Computed properties of Ag2HgZrTe4 (I-42m)

Ag2HgZrTe4 was modelled from Ag2HgSnTe4 (I-42m; itself a constructed crystal) by replacing Sn by Zr.

How was it computed?
r2SCAN: meta-GGA DFT (our DFT code), gave the structure
HSE06: hybrid DFT (VASP), at the r2SCAN geometry
PBEsol: plane-wave DFT (our DFT code), relaxed for itself

Computing times, on virtual CPUs of a shared AMD EPYC server
Method | k-points | One run
r2SCAN (our DFT code) | 7×7×7 | 3.5 min on 1 CPU
PBEsol (our DFT code) | 7×7×7 | 2.2 min on 1 CPU
r2SCAN50 (our DFT code) | 3×3×3 | 2.7 min on 2 CPUs
HSE06 (VASP) | 6×6×6 | not given
One run is the wall time to compute the 8-atom cell from scratch, at fixed geometry with those k-points, plus any analysis of its bands, orbitals and charges, which differs between methods. HSE06 (VASP) takes its exact exchange from every second k-point along each axis. Semilocal runs correct the energies, forces and stresses of r2SCAN50 (our DFT code) for a coarse k-mesh, and a single run's time leaves them out.

Spin-orbit coupling is left out of the properties listed below, though the crystal holds Hg and Te.

Where are the atoms?
The crystal is tetragonal (I-42m). Its primitive cell in POSCAR format:
Ag2HgZrTe4
1.0
-3.2459 3.2459 6.4568
3.2459 -3.2459 6.4568
3.2459 3.2459 -6.4568
Ag Zr Te Hg
2 1 4 1
Direct
0.25 0.75 0.5
0.75 0.25 0.5
0.5 0.5 0
0.1298 0.617 0
0.383 0.383 0.5127
0.617 0.1298 0
0.8702 0.8702 0.4873
0 0 0

What does the calculation predict?
Property | r2SCAN | HSE06 | PBEsol
Band gap (eV) | 0.39 | 0.84 | 0.18
Formation energy (eV/atom) | −0.376 | n/a | −0.227
Volume per atom (Å³) | 34.01 | n/a | 32.67
Bulk modulus (GPa) | n/a | n/a | 46

In r2SCAN the gap is indirect; the conduction edge is mainly Zr d and Hg s. r2SCAN50 typically makes a semiconductor's gap 2.2 eV too wide. The hybrid r2SCAN50 in our DFT code disagrees on the band gap, giving 2.97 eV. r2SCAN+SOC in our DFT code has no result, as its electronic state failed the program's own checks.

What is known of its stability?
At 0 K, r2SCAN finds no imaginary vibration at the zone centre.